Relaxed surfaces of Tm2Ru2Sn (C2/c)

Miller indices refer to the conventional cell with roughly a = 10.0 Å, b = 5.4 Å, c = 8.0 Å, beta = 106.4°. A slab's termination, or an adsorbate's site, needn't be the most stable one. Unless it was free, the lattice is the bulk crystal's, which may come from another functional.

A (11-1) slab with H added as an adsorbate (HRu8Sn4Tm8), relaxed in RPBE with the first 11 atoms held:
21
Lattice="5.7641 0 0 1.1568 8.6427 0 0 0 23.0689" pbc="T T F"
Sn 3.419 5.676 6.396
Tm 3.415 2.388 6.84
Ru 3.349 8.225 7.238
Tm 6.332 7.03 7.439
Ru 5.155 4.32 8.008
Ru 1.837 4.271 8.195
Tm 0.614 1.554 8.759
Ru 3.591 0.38 8.995
Tm 3.547 6.317 9.61
Sn 3.613 3.031 9.878
Sn 6.439 7.72 10.691
Tm 0.722 4.436 10.945
Ru 5.314 1.736 11.568
Tm 2.532 0.551 11.836
Ru 2.441 6.472 12.38
Ru 4.889 6.45 12.568
Tm 3.676 3.723 13.118
Ru 0.989 2.495 13.339
Tm 6.654 8.359 13.731
H 2.488 1.797 13.87
Sn 0.84 5.058 14.167

A (11-1) slab with H added as an adsorbate (HRu8Sn4Tm8), relaxed in RPBE with the first 11 atoms held:
21
Lattice="5.7641 0 0 1.1568 8.6427 0 0 0 23.0689" pbc="T T F"
Sn 3.419 5.676 6.396
Tm 3.415 2.388 6.84
Ru 3.349 8.225 7.238
Tm 6.332 7.03 7.439
Ru 5.155 4.32 8.008
Ru 1.837 4.271 8.195
Tm 0.614 1.554 8.759
Ru 3.591 0.38 8.995
Tm 3.547 6.317 9.61
Sn 3.613 3.031 9.878
Sn 6.439 7.72 10.691
Tm 0.704 4.446 10.913
Ru 5.295 1.741 11.59
Tm 2.552 0.528 11.851
Ru 2.443 6.434 12.35
Ru 4.9 6.393 12.536
Tm 3.672 3.692 13.118
Ru 0.961 2.394 13.397
Tm 6.717 8.282 13.751
H 1.769 1.065 14.126
Sn 0.847 4.99 14.158

A (11-1) slab with NH2 added as an adsorbate (H2NRu8Sn4Tm8), relaxed in RPBE with the first 11 atoms held:
23
Lattice="5.7641 0 0 1.1568 8.6427 0 0 0 23.0689" pbc="T T F"
Sn 3.419 5.676 6.396
Tm 3.415 2.388 6.84
Ru 3.349 8.225 7.238
Tm 6.332 7.03 7.439
Ru 5.155 4.32 8.008
Ru 1.837 4.271 8.195
Tm 0.614 1.554 8.759
Ru 3.591 0.38 8.995
Tm 3.547 6.317 9.61
Sn 3.613 3.031 9.878
Sn 6.439 7.72 10.691
Tm 0.687 4.438 10.882
Ru 5.311 1.741 11.65
Tm 2.496 0.548 11.811
Ru 2.449 6.438 12.325
Ru 4.881 6.349 12.495
Tm 3.696 3.706 13.091
Ru 0.913 2.352 13.522
Tm 6.659 8.235 13.801
Sn 0.877 4.975 14.086
N 0.66 1.139 15.285
H 1.577 0.923 15.69
H 5.937 1.694 15.993

A (11-1) slab with NH2 added as an adsorbate (H2NRu8Sn4Tm8), relaxed in RPBE with the first 11 atoms held:
23
Lattice="5.7641 0 0 1.1568 8.6427 0 0 0 23.0689" pbc="T T F"
Sn 3.419 5.676 6.396
Tm 3.415 2.388 6.84
Ru 3.349 8.225 7.238
Tm 6.332 7.03 7.439
Ru 5.155 4.32 8.008
Ru 1.837 4.271 8.195
Tm 0.614 1.554 8.759
Ru 3.591 0.38 8.995
Tm 3.547 6.317 9.61
Sn 3.613 3.031 9.878
Sn 6.439 7.72 10.691
Tm 0.778 4.471 10.956
Ru 5.341 1.741 11.495
Tm 2.465 0.474 11.73
Ru 2.491 6.428 12.31
Ru 4.911 6.501 12.597
Ru 1.057 2.624 13.163
Tm 3.805 3.416 13.354
Tm 5.273 0.031 13.784
Sn 0.902 5.149 14.141
N 4.082 1.686 15.001
H 3.168 1.39 15.37
H 4.602 2.048 15.813

A (11-1) slab with NH2 added as an adsorbate (H2NRu8Sn4Tm8), relaxed in RPBE with the first 11 atoms held:
23
Lattice="5.7641 0 0 1.1568 8.6427 0 0 0 23.0689" pbc="T T F"
Sn 3.419 5.676 6.396
Tm 3.415 2.388 6.84
Ru 3.349 8.225 7.238
Tm 6.332 7.03 7.439
Ru 5.155 4.32 8.008
Ru 1.837 4.271 8.195
Tm 0.614 1.554 8.759
Ru 3.591 0.38 8.995
Tm 3.547 6.317 9.61
Sn 3.613 3.031 9.878
Sn 6.439 7.72 10.691
Tm 0.728 4.407 10.966
Ru 5.281 1.728 11.574
Tm 2.51 0.536 11.84
Ru 2.431 6.432 12.323
Ru 4.872 6.383 12.47
Tm 3.72 3.739 13.131
Ru 0.9 2.543 13.333
Tm 6.669 8.296 13.877
Sn 0.84 5.133 14.21
N 1.001 7.052 15.795
H 1.855 6.905 16.341
H 5.986 6.943 16.452
